Relaxed structures from a DFT study of the gas-phase silylation Ru(C2H5)Cp(CO)2 + Si2H6 → Ru(SiH3)Cp(CO)2 + SiH3CH2CH3

They can include metastable forms and fragments. Learned potentials proposed many of the starting structures.

A free molecule (7 C, 8 H, 2 O, 1 Ru and 1 Si atoms, singlet), relaxed in ωB97X-D3(BJ):
19
pbc="F F F"
Ru 0.442 -0.061 -0.334
C -0.424 1.607 0.875
H -0.944 2.459 0.44
C 0.98 1.534 1.179
H 1.715 2.316 0.991
C 1.239 0.267 1.758
H 2.208 -0.098 2.096
C -0.002 -0.457 1.82
H -0.144 -1.455 2.232
C -1.027 0.386 1.298
H -2.087 0.139 1.232
C 0.836 0.775 -1.957
O 1.064 1.311 -2.945
C 1.333 -1.616 -0.861
O 1.874 -2.581 -1.161
Si -1.413 -0.969 -1.472
H -2.487 0.05 -1.672
H -2.044 -2.078 -0.694
H -1.121 -1.53 -2.824
